Relaxed structures: Fm-3m Ni(100) on P2/c InTaO4(11-1)

8 cells of Ni(100) on 1 of InTaO4(11-1), with [010] along [101]; the film is strained by +1.6% and −2.8% in the plane and +0.7% along its normal. The learned potential PET-MAD placed the film on the substrate, for up to three pairs of terminations. DFT then relaxed up to 6 Å on each side of the interface, with the rest of the substrate held and the rest of the film rigid, and the same atoms of each slab alone.

The interface (12 In, 56 Ni, 48 O and 12 Ta atoms), relaxed in r2SCAN+rVV10:
128
Lattice="6.992 0 0 3.2638 6.7951 0 0 0 43.2" pbc="T T F"
O 2.046 0.808 6.978
O 4.726 0.905 7.103
O 7.123 2.926 7.232
In 5.138 2.872 7.792
O 3.05 3.401 7.803
O 5.322 5.087 7.81
Ta 6.765 6.567 7.919
Ta 1.534 2.198 8.129
In 3.319 5.516 8.345
O 8.195 5.458 8.672
O 7.218 0.721 9.009
O 3.014 0.87 9.329
O 5.347 2.683 9.916
O 8.118 2.791 10.053
O 3.483 4.798 10.368
Ta 6.787 1.381 10.821
In 8.376 4.736 10.825
O 6.299 5.239 10.986
O 5.368 0.139 11.121
Ta 4.912 3.993 11.321
In 3.288 0.632 11.374
O 1.178 0.56 11.818
O 3.494 2.603 12.065
O 6.291 2.708 12.235
O 8.622 4.545 12.964
O 4.427 4.65 13.134
O 6.747 6.705 13.391
Ta 3.028 3.243 13.886
In 4.66 6.618 13.899
O 6.302 0.316 14.05
O 1.619 2.018 14.187
In 6.524 2.512 14.337
Ta 8.156 5.887 14.351
O 4.438 2.425 14.846
O 6.758 4.479 15.103
O 2.562 4.584 15.273
O 4.894 6.421 16.002
O 7.69 6.526 16.172
O 6.747 1.786 16.429
In 4.66 1.699 16.937
Ta 6.292 5.119 16.923
O 2.574 2.192 17.087
O 4.882 3.894 17.225
Ta 1.164 0.967 17.389
In 2.796 4.388 17.375
O 7.702 4.301 17.884
O 10.022 6.355 18.141
O 5.826 6.46 18.311
O 4.894 1.502 19.04
O 7.697 1.595 19.215
O 3.021 3.68 19.449
In 7.925 3.581 19.908
Ta 6.292 0.172 19.981
O 5.854 4.072 20.098
O 8.123 5.77 20.3
Ta 4.437 2.862 20.397
In 5.993 6.24 20.409
O 3.922 6.152 20.975
O 3.033 1.428 21.091
O 5.813 1.532 21.357
O 8.173 3.381 22
O 3.975 3.488 22.207
O 6.294 5.588 22.481
Ta 2.59 2.034 22.887
O 1.137 0.868 23.195
Ta 7.631 4.627 23.347
In 6.06 1.31 23.434
In 4.28 5.366 23.356
O 9.045 5.937 23.508
O 3.953 1.233 23.899
O 6.35 3.373 24.177
O 2.26 3.411 24.285
Ni 8.677 5.975 25.627
Ni 3.573 0.77 25.742
Ni 3.488 4.215 25.686
Ni 5.336 2.499 25.792
Ni 6.962 4.307 25.823
Ni 5.144 5.906 25.843
Ni 7.124 0.794 25.933
Ni 1.756 2.48 25.878
Ni 5.353 0.805 27.51
Ni 3.571 2.51 27.502
Ni 5.202 4.209 27.53
Ni 8.718 4.249 27.518
Ni 3.416 5.879 27.53
Ni 6.933 5.92 27.513
Ni 1.888 0.807 27.556
Ni 7.04 2.519 27.553
Ni 3.615 0.813 29.274
Ni 7.105 0.806 29.274
Ni 1.801 2.519 29.26
Ni 5.288 2.512 29.274
Ni 3.478 4.209 29.271
Ni 6.983 4.214 29.271
Ni 5.183 5.901 29.273
Ni 8.672 5.914 29.277
Ni 1.857 0.813 31.014
Ni 5.353 0.813 31.014
Ni 3.547 2.512 31.014
Ni 7.043 2.512 31.014
Ni 5.237 4.211 31.014
Ni 8.733 4.211 31.014
Ni 3.431 5.91 31.014
Ni 6.927 5.91 31.014
Ni 3.605 0.813 32.76
Ni 7.101 0.813 32.76
Ni 1.799 2.512 32.76
Ni 5.295 2.512 32.76
Ni 3.489 4.211 32.76
Ni 6.985 4.211 32.76
Ni 5.179 5.91 32.76
Ni 8.675 5.91 32.76
Ni 1.857 0.813 34.507
Ni 5.353 0.813 34.507
Ni 3.547 2.512 34.507
Ni 7.043 2.512 34.507
Ni 5.237 4.211 34.507
Ni 8.733 4.211 34.507
Ni 3.431 5.91 34.507
Ni 6.927 5.91 34.507
Ni 3.605 0.813 36.253
Ni 7.101 0.813 36.253
Ni 1.799 2.512 36.253
Ni 5.295 2.512 36.253
Ni 3.489 4.211 36.253
Ni 6.985 4.211 36.253
Ni 5.179 5.91 36.253
Ni 8.675 5.91 36.253

The slab of P2/c InTaO4(11-1) alone (12 In, 48 O and 12 Ta atoms), relaxed in r2SCAN+rVV10:
72
Lattice="6.992 0 0 3.2638 6.7951 0 0 0 30.72" pbc="T T F"
O 2.046 0.808 6.703
O 4.726 0.905 6.827
O 7.123 2.926 6.956
In 5.138 2.872 7.516
O 3.05 3.401 7.527
O 5.322 5.087 7.535
Ta 6.765 6.567 7.644
Ta 1.534 2.198 7.853
In 3.319 5.516 8.069
O 8.195 5.458 8.397
O 7.218 0.721 8.733
O 3.014 0.87 9.053
O 5.347 2.683 9.64
O 8.118 2.791 9.777
O 3.483 4.798 10.092
Ta 6.787 1.381 10.546
In 8.376 4.736 10.549
O 6.299 5.239 10.711
O 5.368 0.139 10.845
Ta 4.912 3.993 11.046
In 3.288 0.632 11.098
O 1.178 0.56 11.542
O 3.494 2.603 11.789
O 6.291 2.708 11.959
O 8.622 4.545 12.688
O 4.427 4.65 12.858
O 6.747 6.705 13.115
Ta 3.028 3.243 13.61
In 4.66 6.618 13.624
O 6.302 0.316 13.774
O 1.619 2.018 13.912
In 6.524 2.512 14.062
Ta 8.156 5.887 14.075
O 4.438 2.425 14.57
O 6.758 4.479 14.827
O 2.562 4.584 14.997
O 4.894 6.421 15.726
O 7.69 6.526 15.896
O 6.747 1.786 16.153
Ta 6.292 5.119 16.648
In 4.66 1.699 16.662
O 2.574 2.192 16.812
O 4.882 3.894 16.949
Ta 1.164 0.967 17.113
In 2.796 4.388 17.099
O 7.702 4.301 17.608
O 10.022 6.355 17.865
O 5.826 6.46 18.035
O 4.894 1.502 18.764
O 7.688 1.604 18.923
O 3.015 3.654 19.186
In 7.896 3.577 19.626
Ta 6.273 0.215 19.678
O 5.814 4.067 19.876
O 8.152 5.763 20.016
Ta 4.396 2.829 20.178
In 6.071 6.263 20.178
O 3.969 6.2 20.637
O 3.055 1.423 20.946
O 5.84 1.527 21.084
O 8.166 3.341 21.677
O 3.968 3.486 21.993
O 6.256 5.546 22.321
In 4.137 5.49 22.658
Ta 2.658 2.014 22.867
Ta 7.685 4.441 23.088
O 1.147 0.813 23.193
In 6.048 1.345 23.209
O 9.122 5.923 23.187
O 4.058 1.282 23.767
O 6.444 3.317 23.899
O 2.139 3.399 24.026

The strained slab of Fm-3m Ni(100) alone (56 Ni atoms), relaxed in r2SCAN+rVV10:
56
Lattice="6.992 0 0 3.2638 6.7951 0 0 0 24" pbc="T T F"
Ni 3.618 0.818 6.805
Ni 7.114 0.818 6.805
Ni 1.811 2.517 6.805
Ni 5.308 2.517 6.805
Ni 3.502 4.216 6.805
Ni 6.997 4.216 6.805
Ni 5.191 5.915 6.805
Ni 8.687 5.915 6.805
Ni 1.87 0.818 8.491
Ni 5.366 0.818 8.491
Ni 3.559 2.517 8.491
Ni 7.056 2.517 8.491
Ni 5.249 4.216 8.491
Ni 8.745 4.216 8.491
Ni 3.443 5.915 8.491
Ni 6.939 5.915 8.491
Ni 3.618 0.818 10.254
Ni 7.114 0.818 10.254
Ni 1.811 2.517 10.254
Ni 5.308 2.517 10.254
Ni 3.502 4.216 10.254
Ni 6.997 4.216 10.254
Ni 5.191 5.915 10.254
Ni 8.687 5.915 10.254
Ni 1.87 0.818 12
Ni 5.366 0.818 12
Ni 3.559 2.517 12
Ni 7.056 2.517 12
Ni 5.249 4.216 12
Ni 8.745 4.216 12
Ni 3.443 5.915 12
Ni 6.939 5.915 12
Ni 3.618 0.818 13.746
Ni 7.114 0.818 13.746
Ni 1.811 2.517 13.746
Ni 5.308 2.517 13.746
Ni 3.502 4.216 13.746
Ni 6.997 4.216 13.746
Ni 5.191 5.915 13.746
Ni 8.687 5.915 13.746
Ni 1.87 0.818 15.493
Ni 5.366 0.818 15.493
Ni 3.559 2.517 15.493
Ni 7.056 2.517 15.493
Ni 5.249 4.216 15.493
Ni 8.745 4.216 15.493
Ni 3.443 5.915 15.493
Ni 6.939 5.915 15.493
Ni 3.618 0.818 17.239
Ni 7.114 0.818 17.239
Ni 1.811 2.517 17.239
Ni 5.308 2.517 17.239
Ni 3.502 4.216 17.239
Ni 6.997 4.216 17.239
Ni 5.191 5.915 17.239
Ni 8.687 5.915 17.239
